Relaxed structures from a DFT study of these cases:
- an O vacancy with added NH near the interface of amorphous SiO2 on amorphous InGaZnO4 (model 2)
- an O vacancy near the interface of amorphous SiO2 on amorphous InGaZnO4 (model 2)

They can include metastable forms and reference structures, such as a clean host or a free molecule. Learned potentials proposed many of the starting structures, and made any amorphous part.

A periodic cell (Ga20HIn20NO149Si35Zn20, charge +2), relaxed in r2SCAN:
246
Lattice="11 0 0 0 11 0 0 0 26.7144" pbc="T T T"
O 6.951 1.429 0.148
In 8.351 5.729 0.054
In 10.965 9.017 0.07
Zn 8.983 1.147 0.201
O 3.509 9.038 0.154
O 7.211 3.92 0.539
Zn 10.697 3.497 0.586
O 6.699 6.883 0.738
Zn 5.846 0.127 0.909
O 6.762 9.452 0.906
O 9.687 10.541 1.019
Ga 2.526 10.502 1.079
Zn 2.639 7.561 1.234
O 9.723 7.829 1.339
Zn 2.32 2.544 1.646
O 3.929 6.23 1.672
O 4.198 0.051 1.781
O 9.527 2.386 1.792
O 1.413 9.176 1.814
O 0.992 4.071 1.988
O 1.586 0.838 2.144
O 9.056 5.31 2.074
Zn 10.69 6.509 2.307
In 8.43 9.199 2.279
Zn 10.54 0.725 2.422
In 7.867 3.406 2.569
In 5.703 6.629 2.566
O 3.462 3.282 2.946
O 1.464 6.821 2.907
In 2.81 5.22 3.156
O 6.585 1.984 3.393
Ga 4.543 10.235 3.429
O 7.44 7.605 3.472
O 8.946 10.81 3.546
O 6.734 5.044 3.624
Ga 1.563 8.568 3.631
O 3.47 8.76 3.713
O 6.35 10.135 3.714
In 0.049 3.592 3.762
Ga 8.476 5.953 3.815
Zn 4.775 2.373 3.959
Zn 1.911 0.78 4.18
O 0.188 1.629 4.282
Ga 7.316 0.616 4.424
O 9.134 4.019 4.381
O 4.412 6.245 4.39
O 10.051 6.689 4.413
O 3.821 0.593 4.483
O 0.834 9.996 4.615
Zn 10.1 0.068 5.129
O 1.52 4.635 5.051
Zn 6.846 8.617 5.122
Ga 5.717 5.136 5.3
Ga 3.663 7.692 5.422
O 4.554 3.638 5.538
O 1.721 7.766 5.521
O 8.645 1.26 5.647
O 5.008 8.959 5.939
O 6.201 0.819 6.139
Ga 2.761 3.675 6.112
In 0.183 6.315 6.127
O 8.275 9.467 6.116
O 6.587 6.665 6.199
O 7.046 4.18 6.348
O 2.461 1.839 6.439
In 9.049 3.217 6.378
Ga 1.028 9.437 6.468
In 4.297 10.963 6.47
O 10.969 10.976 6.914
Zn 6.167 2.576 6.989
O 3.886 6.686 7.004
O 9.489 5.263 7.144
O 2.638 9.848 7.239
Zn 7.893 0.308 7.294
Ga 0.878 1.475 7.413
O 10.885 3.006 7.398
Ga 7.65 5.678 7.401
Zn 5.492 7.709 7.514
O 10.788 8.296 7.452
Ga 8.94 8.707 7.621
O 2.778 4.162 7.887
O 8.02 2.23 8.052
O 0.986 6.097 8.182
Ga 2.889 6 8.357
O 8.098 7.265 8.442
O 4.399 0.507 8.533
Zn 3.323 2.333 8.489
O 5.232 2.901 8.587
Zn 10.938 4.5 8.653
O 8.32 10.049 8.782
O 1.669 1.466 9.108
O 5.357 8.739 9.054
O 7.066 5.03 9.179
Ga 0.578 7.809 9.245
In 3.455 9.689 9.172
O 2.512 7.724 9.522
Ga 5.349 4.402 9.603
O 4.207 5.824 9.735
Ga 8.505 2.7 9.764
Ga 8.635 6.096 9.912
O 0.492 9.594 9.993
Zn 9.781 10.54 9.997
O 9.891 1.504 10.155
O 9.481 4.356 10.152
In 5.228 1.305 10.348
O 10.247 7.081 10.273
In 6.926 8.886 10.4
Ga 0.617 2.022 10.496
O 4.283 3.24 10.837
O 1.085 3.822 10.794
O 7.195 2.111 10.922
O 3.471 10.735 11.007
Ga 3.703 7.141 11.079
O 7.835 7.031 11.284
O 6.043 10.628 11.374
O 8.68 9.722 11.494
Ga 2.772 4.002 11.607
In 1.544 10.161 11.714
O 5.317 7.908 11.788
Zn 10.643 4.692 11.928
O 0.925 1.152 12.062
H 5.277 4.03 12.228
O 2.967 5.783 12.17
O 2.73 8.36 12.203
In 7.666 0.517 12.315
In 9.632 7.968 12.308
In 4.394 9.71 12.723
O 10.835 6.336 12.853
In 6.649 6.503 12.931
N 5.578 4.622 13.008
Zn 1.554 7.073 13.217
O 2.667 3.469 13.342
O 0.325 9.092 13.269
O 6.227 1.779 13.549
O 10.451 3.498 13.648
O 8.274 4.923 13.701
O 8.97 0.717 13.803
Zn 6.927 3.501 13.789
O 2.459 10.54 13.756
In 1.105 2.13 13.866
O 8.115 7.77 13.883
In 3.769 5.147 14.172
O 5.529 10.449 14.268
O 5.266 6.769 14.494
Si 1.163 9.889 14.46
Si 9.376 4.172 14.666
Si 5.609 0.948 14.837
O 0.219 0.144 14.926
O 2.414 6.627 15.015
Si 9.582 0.052 15.108
O 4.202 1.606 15.285
O 8.246 3.097 15.334
Si 8.22 8.216 15.446
O 9.098 9.562 15.44
O 1.701 2.582 15.713
O 1.441 8.942 15.722
Si 5.349 7.533 15.917
O 10.025 4.901 15.951
O 4.055 8.5 15.999
O 6.652 1.16 16.081
O 3.953 4.084 16.138
Si 2.563 7.843 16.114
O 6.723 8.352 16.068
Si 3.211 2.528 16.167
O 9.291 0.941 16.422
O 8.988 7.186 16.401
Si 8.022 1.911 16.491
O 5.17 6.328 17.006
Si 9.48 5.865 17.161
Si 4.7 4.847 17.429
O 3.178 2.057 17.695
O 2.382 7.486 17.668
O 5.967 3.958 17.817
O 8.049 2.529 17.965
O 8.264 5.16 17.956
O 10.593 6.251 18.25
O 0.75 0.843 18.419
Si 7.424 3.908 18.526
O 3.668 4.87 18.641
Si 2.026 1.83 18.803
Si 2.54 7.944 19.22
O 1.393 3.237 19.285
O 9.876 9.815 19.275
O 2.948 9.492 19.435
Si 10.852 0.108 19.574
Si 10.866 6.595 19.819
O 1.144 7.566 19.923
O 2.905 1.115 19.966
O 3.672 7.091 19.977
O 7.357 3.874 20.129
Si 3.807 5.501 20.138
O 9.896 1.179 20.356
O 9.68 7.472 20.504
Si 2.549 10.64 20.52
O 0.111 5.176 20.582
Si 9.29 9.04 20.625
Si 1.268 4.036 20.687
O 5.265 5.279 20.722
O 0.951 10.583 20.653
O 2.662 4.799 21.027
O 7.694 9.1 20.971
Si 6.48 4.465 21.364
Si 9.376 0.638 21.804
O 1.023 2.901 21.816
O 7.755 0.579 21.936
O 9.812 10.03 21.861
O 3.184 10.488 21.972
O 5.846 3.269 22.247
O 7.345 5.486 22.236
Si 7.229 10.046 22.233
O 5.641 9.894 22.335
O 10.028 1.57 22.948
Si 4.381 10.62 23.019
Si 0.464 2.285 23.185
O 4.841 1.119 23.396
O 9.596 4.965 23.416
O 8.825 7.398 23.39
Si 8.248 5.877 23.507
Si 5.28 2.646 23.602
O 7.821 9.732 23.726
O 1.367 1.212 24.027
O 3.925 3.383 24.181
O 0.475 3.481 24.267
O 0.903 6.02 24.292
Si 8.85 8.671 24.387
O 3.872 9.922 24.384
Si 10.759 4.891 24.504
O 6.431 2.827 24.75
O 3.185 7.349 24.817
O 7.51 5.63 24.9
O 10.281 9.202 24.861
Si 2.024 6.376 25.399
Si 3.98 8.656 25.364
O 5.56 8.305 25.453
Si 1.176 1.253 25.643
Si 3.433 3.528 25.706
O 8.154 8.169 25.803
O 2.715 4.958 25.93
O 10.206 4.908 26.057
O 10.755 1.805 26.204
O 2.349 2.355 26.256
O 1.501 10.796 26.265
Si 6.329 2.891 26.364
Si 6.721 8.227 26.536
O 1.27 7.149 26.611
O 4.725 3.167 26.672

A periodic cell (Ga20HIn20NO149Si35Zn20, charge +3, net moment 1 μB), relaxed in r2SCAN:
246
Lattice="11 0 0 0 11 0 0 0 26.7144" pbc="T T T"
In 10.953 9.037 0.037
In 8.395 5.796 0.085
O 3.515 9.054 0.148
Zn 8.997 1.18 0.212
O 6.972 1.479 0.18
Zn 10.735 3.529 0.586
O 7.232 3.969 0.565
O 6.707 6.909 0.746
Zn 5.839 0.159 0.871
O 6.734 9.476 0.909
O 9.688 10.557 0.985
Ga 2.519 10.506 1.058
Zn 2.641 7.564 1.206
O 9.705 7.827 1.293
Zn 2.355 2.546 1.681
O 3.921 6.242 1.686
O 4.19 0.088 1.757
O 1.43 9.173 1.808
O 9.589 2.445 1.873
O 1.03 4.089 1.998
O 1.562 0.849 2.114
O 9.076 5.342 2.113
In 8.447 9.246 2.244
Zn 10.688 6.577 2.325
Zn 10.531 0.7 2.409
In 7.88 3.46 2.587
In 5.697 6.661 2.562
O 3.437 3.285 3.048
O 1.445 6.829 2.977
In 2.783 5.229 3.138
O 6.596 2.046 3.407
O 7.43 7.665 3.446
Ga 4.545 10.284 3.4
O 6.739 5.089 3.643
Ga 1.61 8.586 3.616
O 8.924 10.826 3.559
In 10.993 3.552 3.705
O 3.518 8.779 3.733
Ga 8.472 6.02 3.826
O 6.326 10.211 3.782
Zn 4.802 2.403 4.008
Zn 1.901 0.755 4.096
Ga 7.355 0.686 4.424
O 0.241 1.654 4.375
O 9.148 4.096 4.441
O 4.404 6.244 4.404
O 3.796 0.629 4.462
O 10.003 6.819 4.456
O 0.889 9.993 4.607
Zn 10.098 0.141 5.135
O 1.48 4.627 5.095
Zn 6.867 8.694 5.087
Ga 5.719 5.168 5.306
Ga 3.705 7.702 5.427
O 4.565 3.654 5.648
O 1.776 7.774 5.584
O 8.625 1.358 5.68
O 5.009 8.988 6.012
Ga 2.751 3.679 6.1
In 0.203 6.3 6.061
O 6.651 6.761 6.116
O 6.145 0.947 6.184
O 8.213 9.578 6.182
In 4.292 0.004 6.418
In 9.032 3.265 6.439
O 7.015 4.238 6.405
Ga 1.063 9.441 6.439
O 2.531 1.854 6.56
O 10.967 10.934 6.935
O 4.02 6.653 7.011
Zn 6.084 2.676 7.115
O 9.521 5.31 7.169
Zn 7.824 0.374 7.269
Ga 7.73 5.809 7.277
O 2.634 9.925 7.282
Ga 0.889 1.409 7.404
O 10.872 2.932 7.468
Zn 5.582 7.761 7.503
O 10.813 8.357 7.511
Ga 8.994 8.827 7.618
O 2.69 4.18 7.923
O 1.083 6.182 8.105
O 7.922 2.266 8.159
Ga 2.966 6.064 8.334
O 8.123 7.397 8.448
O 4.526 0.478 8.516
Zn 3.314 2.284 8.476
Zn 0.634 4.331 8.499
O 8.318 10.108 8.85
O 5.148 2.953 8.892
O 7.092 5.202 9.021
O 1.696 1.38 9.136
In 3.546 9.682 9.135
Ga 0.601 7.772 9.191
O 5.327 8.537 9.209
O 2.532 7.762 9.546
Ga 5.515 4.58 9.611
Ga 8.543 2.633 9.821
O 4.184 5.806 9.797
Ga 8.663 6.041 9.808
O 9.949 1.491 10.132
Zn 9.755 10.577 10.089
O 10.297 6.922 10.184
In 5.377 1.186 10.28
In 7.076 8.828 10.28
O 0.306 9.379 10.356
Ga 0.655 2.056 10.473
O 0.935 3.896 10.459
O 9.06 4.302 10.53
O 3.548 10.768 10.981
O 7.293 2.021 11.099
Ga 3.815 7.188 11.086
O 7.922 6.986 11.254
O 6.106 10.504 11.313
O 4.467 2.815 11.545
N 5.18 3.932 11.585
O 8.692 9.654 11.584
In 1.644 10.252 11.7
Ga 1.596 4.83 11.867
H 4.555 4.65 11.985
O 5.424 7.816 11.98
In 9.919 7.972 12.028
O 0.883 1.185 12.06
Zn 9.883 4.662 12.198
O 2.847 8.441 12.176
O 3.077 5.866 12.27
In 7.573 0.277 12.54
O 0.266 6.033 12.523
Zn 6.957 3.3 12.597
In 4.484 9.727 12.697
In 6.892 6.653 13.016
O 2.115 3.695 13.216
Zn 1.658 7.277 13.294
O 0.441 8.917 13.395
O 8.014 4.713 13.488
O 6.291 1.839 13.597
O 10.167 3.427 13.748
O 2.448 10.592 13.726
O 9.053 0.731 13.797
O 8.762 7.41 13.817
In 0.857 2.106 13.884
O 5.714 10.475 14.164
In 3.305 4.955 14.322
O 5.244 5.964 14.283
Si 1.231 9.882 14.498
Si 9.017 4.065 14.717
Si 5.674 0.969 14.822
O 0.191 0.049 14.973
Si 9.543 0.007 15.126
O 2.211 6.567 15.112
O 4.192 1.498 15.222
O 6.748 7.83 15.212
Si 8.395 8.032 15.28
O 8.923 9.536 15.313
O 8.082 3.055 15.524
Si 5.381 7.032 15.546
O 4.201 8.136 15.535
O 1.746 2.566 15.609
O 9.688 5.071 15.788
O 1.679 9.029 15.781
O 3.945 3.942 16.147
Si 2.687 7.81 16.089
O 6.604 1.04 16.156
Si 3.214 2.375 16.153
O 9.236 0.861 16.447
Si 7.953 1.827 16.59
O 8.831 7.298 16.626
O 5.303 6.118 16.863
Si 9.324 5.857 17.188
Si 4.728 4.708 17.436
O 3.139 1.903 17.662
O 2.758 7.57 17.651
O 5.915 3.783 17.942
O 8.162 5.064 17.966
O 8.016 2.392 18.086
O 10.531 6.133 18.201
O 0.736 0.781 18.404
Si 7.402 3.788 18.616
O 3.656 4.928 18.585
Si 1.997 1.765 18.809
O 1.401 3.201 19.242
Si 2.642 7.949 19.237
O 9.853 9.778 19.259
O 3.053 9.479 19.509
Si 10.85 0.045 19.573
Si 10.889 6.568 19.744
O 1.148 7.568 19.674
O 2.879 1.102 19.988
Si 3.831 5.451 20.135
O 3.649 7.043 20.091
O 7.419 3.819 20.213
O 9.935 1.145 20.352
O 0.204 5.186 20.538
O 9.727 7.442 20.466
O 5.318 5.215 20.624
Si 9.289 9 20.622
O 0.967 10.487 20.615
Si 2.564 10.625 20.562
Si 1.296 3.987 20.663
O 2.728 4.675 21.005
O 7.695 9.049 20.969
Si 6.495 4.449 21.401
Si 9.381 0.609 21.792
O 0.997 2.869 21.787
O 9.819 9.999 21.841
O 7.759 0.553 21.871
O 3.165 10.539 22.026
Si 7.219 10.031 22.207
O 5.822 3.277 22.273
O 7.302 5.507 22.274
O 5.625 9.904 22.291
O 10.02 1.543 22.939
Si 4.399 10.634 23.039
Si 0.447 2.279 23.18
O 4.891 1.115 23.437
O 9.58 4.995 23.408
O 8.797 7.425 23.377
Si 8.233 5.906 23.533
Si 5.287 2.654 23.642
O 7.807 9.756 23.704
O 1.361 1.23 24.035
O 3.923 3.375 24.205
O 0.45 3.492 24.235
O 0.904 6.024 24.278
Si 8.841 8.699 24.375
O 3.894 9.927 24.392
Si 10.747 4.906 24.492
O 6.44 2.869 24.778
O 3.176 7.358 24.811
O 10.278 9.217 24.827
O 7.53 5.665 24.94
Si 2.015 6.384 25.393
O 5.556 8.289 25.449
Si 3.983 8.655 25.365
Si 1.176 1.274 25.652
Si 3.435 3.542 25.73
O 8.145 8.222 25.798
O 2.708 4.969 25.935
O 10.215 4.921 26.053
O 10.76 1.841 26.217
O 2.357 2.365 26.274
O 1.491 10.806 26.252
Si 6.345 2.942 26.394
Si 6.715 8.248 26.537
O 1.26 7.157 26.604
O 4.734 3.204 26.7

A periodic cell (Ga20HIn20NO149Si35Zn20, charge +4), relaxed in r2SCAN:
246
Lattice="11 0 0 0 11 0 0 0 26.7144" pbc="T T T"
In 8.358 5.745 0.045
In 10.983 9.061 0.061
Zn 8.993 1.204 0.211
O 6.971 1.469 0.171
O 3.526 9.033 0.17
Zn 10.733 3.536 0.584
O 7.219 3.956 0.558
O 6.714 6.894 0.75
Zn 5.854 0.142 0.858
O 6.774 9.471 0.907
O 9.703 10.595 1.038
Ga 2.55 10.517 1.062
Zn 2.636 7.575 1.23
O 9.747 7.907 1.359
Zn 2.349 2.566 1.656
O 3.926 6.25 1.676
O 4.217 0.08 1.759
O 9.56 2.446 1.827
O 1.446 9.197 1.82
O 1.022 4.095 2.001
O 1.598 0.856 2.12
O 9.084 5.371 2.078
Zn 10.7 6.576 2.313
In 8.436 9.262 2.294
Zn 10.547 0.763 2.44
In 7.883 3.463 2.586
In 5.706 6.666 2.565
O 1.479 6.855 2.918
O 3.446 3.288 3.012
In 2.805 5.235 3.151
O 6.599 2.057 3.419
Ga 4.573 10.287 3.411
O 7.445 7.668 3.457
O 6.753 5.096 3.63
Ga 1.612 8.602 3.634
O 8.958 10.876 3.566
O 3.524 8.795 3.721
In 0.032 3.6 3.751
Ga 8.487 6.021 3.812
O 6.369 10.215 3.762
Zn 4.8 2.417 4.003
Zn 1.923 0.775 4.12
O 0.214 1.642 4.281
O 9.148 4.089 4.413
O 4.423 6.264 4.386
O 10.055 6.783 4.407
O 3.823 0.634 4.466
Ga 7.334 0.71 4.46
O 0.871 10.019 4.61
O 1.515 4.653 5.066
Zn 6.88 8.692 5.11
Zn 10.093 0.114 5.158
Ga 5.731 5.179 5.302
Ga 3.719 7.725 5.417
O 1.779 7.796 5.538
O 4.568 3.675 5.611
O 8.656 1.35 5.688
O 5.028 9.016 5.987
Ga 2.767 3.697 6.105
In 0.195 6.343 6.092
O 6.648 6.77 6.114
O 8.284 9.584 6.128
O 6.184 0.956 6.184
In 4.306 0.031 6.443
In 9.043 3.294 6.439
O 7.026 4.246 6.389
Ga 1.077 9.459 6.446
O 2.538 1.865 6.52
O 10.987 10.973 6.916
O 4.009 6.677 6.985
Zn 6.112 2.694 7.146
O 9.514 5.339 7.126
Zn 7.852 0.395 7.308
Ga 7.719 5.819 7.293
O 2.653 9.923 7.27
Ga 0.913 1.446 7.408
O 10.921 2.987 7.381
Zn 5.572 7.77 7.502
O 10.824 8.364 7.469
Ga 8.998 8.829 7.608
O 2.702 4.202 7.911
O 7.96 2.3 8.14
O 1.085 6.2 8.101
Ga 2.978 6.091 8.337
O 8.128 7.407 8.436
O 4.521 0.508 8.523
Zn 3.338 2.329 8.505
Zn 0.652 4.341 8.511
O 8.332 10.125 8.816
O 5.172 2.981 8.865
O 7.108 5.207 9.023
O 1.715 1.423 9.118
Ga 0.619 7.814 9.193
O 5.353 8.597 9.172
In 3.545 9.7 9.15
O 2.549 7.768 9.528
Ga 5.533 4.581 9.664
Ga 8.549 2.652 9.832
O 4.212 5.842 9.77
Ga 8.674 6.059 9.819
O 9.967 1.506 10.072
Zn 9.783 10.583 10.062
O 10.287 7.004 10.177
O 0.397 9.476 10.217
In 5.334 1.206 10.338
In 7.072 8.836 10.296
O 0.956 3.894 10.436
Ga 0.666 2.058 10.477
O 9.108 4.322 10.505
O 3.551 10.771 10.99
O 7.306 2.03 11.094
Ga 3.807 7.171 11.096
O 7.917 6.981 11.266
O 6.114 10.506 11.324
O 4.438 2.813 11.497
O 8.725 9.654 11.543
N 5.226 3.938 11.572
In 1.639 10.245 11.704
Ga 1.571 4.822 11.868
H 4.597 4.653 11.96
O 5.422 7.809 11.961
O 0.864 1.176 12.056
In 9.882 7.941 12.074
Zn 9.839 4.648 12.23
O 2.839 8.431 12.167
O 3.057 5.851 12.26
In 7.603 0.297 12.511
O 0.233 6.03 12.511
Zn 6.863 3.304 12.627
In 4.478 9.715 12.708
In 6.866 6.628 13.024
O 2.068 3.691 13.222
Zn 1.651 7.26 13.289
O 0.43 8.914 13.36
O 8.001 4.701 13.491
O 6.303 1.78 13.596
O 2.437 10.573 13.725
O 9.075 0.707 13.784
O 10.142 3.409 13.76
O 8.726 7.399 13.834
In 0.829 2.09 13.89
O 5.681 10.43 14.193
In 3.294 4.925 14.314
O 5.222 5.956 14.283
Si 1.216 9.862 14.491
Si 8.991 4.048 14.73
Si 5.664 0.928 14.828
O 0.184 0.025 14.981
O 2.193 6.538 15.1
Si 9.536 10.989 15.127
O 4.191 1.488 15.219
O 6.721 7.819 15.231
Si 8.364 8.025 15.3
O 8.904 9.525 15.318
O 8.047 3.039 15.526
O 4.171 8.117 15.539
O 1.734 2.53 15.609
Si 5.355 7.019 15.554
O 9.665 5.055 15.798
O 1.643 8.989 15.764
O 3.923 3.922 16.146
Si 2.658 7.78 16.084
O 6.596 1.005 16.161
Si 3.203 2.349 16.154
O 9.23 0.856 16.439
Si 7.936 1.805 16.59
O 8.813 7.288 16.638
O 5.279 6.097 16.865
Si 9.3 5.843 17.196
Si 4.707 4.685 17.434
O 2.722 7.548 17.648
O 3.127 1.878 17.665
O 5.893 3.758 17.938
O 8.134 5.049 17.967
O 8.002 2.37 18.085
O 10.503 6.116 18.217
O 0.721 0.764 18.423
Si 7.381 3.765 18.606
O 3.639 4.907 18.587
Si 1.989 1.747 18.814
O 1.393 3.183 19.247
Si 2.615 7.936 19.233
O 9.839 9.764 19.287
O 3.028 9.465 19.51
Si 10.838 0.032 19.593
O 1.12 7.564 19.678
Si 10.871 6.554 19.753
O 2.867 1.085 20
Si 3.817 5.44 20.13
O 3.62 7.029 20.088
O 7.4 3.794 20.205
O 9.919 1.127 20.379
O 0.201 5.175 20.549
O 9.712 7.423 20.494
O 5.309 5.222 20.618
Si 9.28 8.982 20.646
O 0.952 10.477 20.642
Si 2.549 10.607 20.57
Si 1.293 3.976 20.663
O 2.727 4.657 21.011
O 7.687 9.034 21.003
Si 6.487 4.449 21.378
Si 9.379 0.592 21.82
O 0.99 2.861 21.793
O 7.756 0.538 21.925
O 9.807 9.978 21.877
O 3.154 10.509 22.037
O 7.322 5.514 22.228
Si 7.211 10.017 22.234
O 5.818 3.295 22.279
O 5.619 9.894 22.33
O 10.024 1.526 22.967
Si 4.384 10.632 23.049
Si 0.45 2.269 23.182
O 4.861 1.123 23.43
O 9.586 4.977 23.402
O 8.831 7.408 23.394
Si 8.243 5.891 23.489
Si 5.272 2.658 23.633
O 7.789 9.719 23.741
O 1.371 1.223 24.041
O 3.914 3.388 24.206
O 0.458 3.483 24.245
O 0.9 6.027 24.292
Si 8.846 8.681 24.393
O 3.895 9.935 24.422
Si 10.755 4.897 24.488
O 6.426 2.86 24.775
O 3.186 7.353 24.829
O 7.506 5.641 24.888
O 10.271 9.234 24.86
Si 2.015 6.386 25.404
Si 3.995 8.65 25.373
O 5.573 8.294 25.464
Si 1.181 1.269 25.653
Si 3.43 3.546 25.729
O 8.171 8.159 25.815
O 10.2 4.918 26.045
O 2.697 4.969 25.953
O 10.766 1.832 26.224
O 2.355 2.364 26.279
O 1.498 10.802 26.266
Si 6.33 2.926 26.387
Si 6.736 8.236 26.546
O 1.26 7.171 26.613
O 4.724 3.198 26.703

A periodic cell (Ga20HIn20NO149Si35Zn20, charge +2, net moment 2 μB), relaxed in r2SCAN:
246
Lattice="11 0 0 0 11 0 0 0 26.7144" pbc="T T T"
In 8.367 5.792 0.072
In 0.025 9.027 0.072
O 3.483 9.082 0.083
Zn 9.024 1.204 0.237
O 6.993 1.468 0.194
Zn 10.723 3.543 0.606
O 7.226 3.967 0.573
O 6.644 6.911 0.729
Zn 5.875 0.172 0.937
O 6.777 9.485 0.908
Ga 2.552 10.512 1.102
O 9.743 10.586 1.051
Zn 2.682 7.562 1.206
O 9.747 7.852 1.308
Zn 2.349 2.543 1.695
O 3.94 6.229 1.706
O 4.237 0.023 1.809
O 9.566 2.415 1.819
O 1.478 9.162 1.832
O 1.029 4.065 2.007
O 9.083 5.354 2.075
O 1.628 0.84 2.182
In 8.444 9.201 2.264
Zn 10.707 6.578 2.354
Zn 10.579 0.709 2.482
In 7.897 3.435 2.58
In 5.706 6.643 2.596
O 3.481 3.284 3.009
O 1.483 6.826 2.96
In 2.816 5.226 3.182
O 6.611 2.012 3.404
O 7.46 7.63 3.445
Ga 4.609 10.229 3.465
O 9.04 10.793 3.515
O 6.761 5.06 3.636
Ga 1.693 8.567 3.65
O 3.6 8.715 3.731
In 0.064 3.564 3.769
Ga 8.5 5.981 3.821
O 6.427 10.185 3.781
Zn 4.803 2.369 4.008
O 0.143 1.573 4.22
Zn 1.946 0.813 4.312
O 9.158 4.053 4.379
O 10.061 6.745 4.426
O 3.908 0.576 4.522
Ga 7.309 0.695 4.503
O 4.433 6.203 4.455
O 0.957 9.977 4.647
O 1.538 4.617 5.063
Zn 6.937 8.643 5.13
Zn 10.062 10.945 5.198
Ga 5.755 5.105 5.32
Ga 3.769 7.652 5.514
O 8.671 1.289 5.646
O 4.601 3.591 5.618
O 1.86 7.742 5.568
O 5.087 8.957 5.993
O 8.443 9.545 6.019
Ga 2.775 3.589 6.099
In 0.289 6.321 6.077
O 6.683 6.724 6.1
O 2.32 1.779 6.213
O 6.229 0.93 6.251
In 9.038 3.232 6.37
O 7.073 4.216 6.396
Ga 1.156 9.449 6.485
In 4.37 10.986 6.527
O 0.007 10.939 6.93
O 9.588 5.302 7.067
O 4.032 6.624 7.147
Zn 6.141 2.695 7.232
Zn 7.91 0.437 7.345
Ga 7.793 5.812 7.28
O 2.746 9.834 7.298
Ga 0.879 1.486 7.391
O 10.88 3.012 7.364
O 10.938 8.3 7.447
Zn 5.641 7.705 7.528
Ga 9.137 8.852 7.548
O 2.811 4.046 7.869
O 8.074 2.304 8.136
O 1.075 6.072 8.189
O 8.282 7.421 8.31
Ga 2.951 5.858 8.408
O 4.476 0.57 8.585
Zn 10.896 4.539 8.563
Zn 3.376 2.407 8.799
O 8.464 10.152 8.751
O 1.67 1.415 9.044
O 5.405 3.049 8.971
O 7.166 5.347 9.01
O 5.496 8.742 9.06
Ga 0.693 7.784 9.245
In 3.591 9.657 9.211
O 2.628 7.659 9.609
Ga 8.663 2.72 9.822
Ga 5.684 4.64 9.838
Ga 8.704 6.245 9.828
O 3.912 5.418 10.048
O 0.587 9.558 10.008
Zn 9.966 10.634 9.966
O 9.522 4.439 10.108
O 10.059 1.571 10.183
O 10.354 7.072 10.277
In 7.118 9.058 10.271
In 5.332 1.319 10.422
Ga 0.831 2.037 10.533
O 3.605 2.453 10.799
O 1.185 3.797 11.034
O 7.412 2.164 11.096
O 3.53 10.517 11.09
O 7.881 7.242 11.172
Ga 3.555 7.07 11.257
Ga 3.046 4.066 11.432
O 6.188 10.646 11.372
O 8.853 9.839 11.493
N 6.129 4.803 11.646
In 1.586 10.08 11.775
Zn 10.697 4.796 11.866
O 5.179 7.835 11.89
O 0.958 1.062 12.081
In 9.654 8.024 12.281
In 7.821 0.491 12.408
O 2.778 5.688 12.382
O 2.606 8.261 12.382
Zn 6.803 3.422 12.773
In 6.672 6.515 12.809
In 4.41 9.628 12.815
O 10.691 6.359 12.926
O 4.198 3.665 13.059
H 4.096 2.745 13.337
Zn 1.377 7.064 13.34
O 0.277 9.166 13.401
O 6.397 1.73 13.55
O 10.218 3.58 13.571
O 7.951 4.849 13.684
O 9.308 0.779 13.823
In 0.443 1.951 13.829
O 8.111 7.737 13.835
O 2.51 10.488 13.851
In 3.515 5.17 14.317
O 5.601 10.414 14.284
O 5.281 6.371 14.465
Si 9.094 4.186 14.62
Si 1.214 9.877 14.558
O 2.04 2.984 14.696
Si 5.71 0.927 14.809
Si 9.618 0.019 15.217
O 0.292 0.13 15.158
O 4.264 1.603 15.161
O 2.179 6.522 15.166
O 8.281 3.023 15.419
Si 8.168 8.178 15.394
O 8.954 9.587 15.363
Si 3.127 2.541 15.801
O 9.848 5 15.821
Si 5.32 7.297 15.819
O 4.029 8.277 15.793
O 1.451 8.926 15.829
O 6.637 8.19 15.936
O 6.649 1.109 16.128
O 3.902 4.012 16.157
Si 2.523 7.772 16.171
O 9.246 0.87 16.514
Si 8.006 1.901 16.54
O 8.959 7.285 16.46
O 5.115 6.216 17.016
O 2.455 1.964 17.114
Si 9.384 5.878 17.114
Si 4.66 4.737 17.46
O 2.477 7.462 17.733
O 5.91 3.854 17.891
O 8.155 5.162 17.893
O 8.034 2.501 18.029
O 10.519 6.17 18.223
O 0.467 0.746 18.332
Si 1.752 1.739 18.544
Si 7.399 3.889 18.543
O 3.604 4.771 18.651
O 1.26 3.136 19.188
Si 2.521 7.862 19.305
O 9.814 9.696 19.329
O 2.857 1.023 19.491
O 2.976 9.386 19.545
Si 10.735 0.024 19.592
Si 10.807 6.506 19.794
O 1.067 7.508 19.889
O 7.388 3.916 20.149
O 3.577 6.947 20.09
Si 3.743 5.354 20.172
O 9.801 1.09 20.39
Si 2.554 10.703 20.392
O 0.079 5.081 20.536
O 9.63 7.359 20.527
Si 1.186 3.892 20.625
O 0.959 10.627 20.593
Si 9.246 8.927 20.686
O 5.202 5.144 20.75
O 2.602 4.59 21.005
O 7.655 8.997 21.034
Si 6.482 4.434 21.396
O 0.93 2.745 21.739
Si 9.329 0.546 21.85
O 3.249 10.86 21.823
O 9.802 9.942 21.889
O 7.71 0.494 21.956
O 5.918 3.197 22.275
O 7.288 5.503 22.271
O 5.57 9.853 22.299
Si 7.163 9.974 22.26
O 9.989 1.477 22.989
Si 4.353 10.666 22.97
Si 0.423 2.219 23.173
O 9.576 4.969 23.399
O 8.832 7.397 23.412
O 4.943 1.067 23.52
Si 8.231 5.881 23.526
Si 5.345 2.618 23.651
O 7.754 9.69 23.754
O 1.354 1.191 24.04
O 3.975 3.354 24.192
O 0.458 3.47 24.185
O 3.73 9.857 24.222
O 0.911 5.998 24.285
Si 8.826 8.667 24.416
Si 10.75 4.877 24.478
O 6.487 2.854 24.791
O 3.213 7.313 24.811
O 7.513 5.637 24.926
O 10.237 9.241 24.898
Si 3.951 8.679 25.301
Si 2.037 6.354 25.39
O 5.551 8.416 25.424
Si 1.182 1.264 25.66
Si 3.46 3.511 25.714
O 8.13 8.153 25.823
O 2.727 4.936 25.921
O 10.203 4.899 26.033
O 10.772 1.851 26.206
O 2.377 2.341 26.257
O 1.482 10.809 26.3
Si 6.363 2.924 26.402
Si 6.685 8.258 26.536
O 1.294 7.144 26.599
O 4.749 3.17 26.691
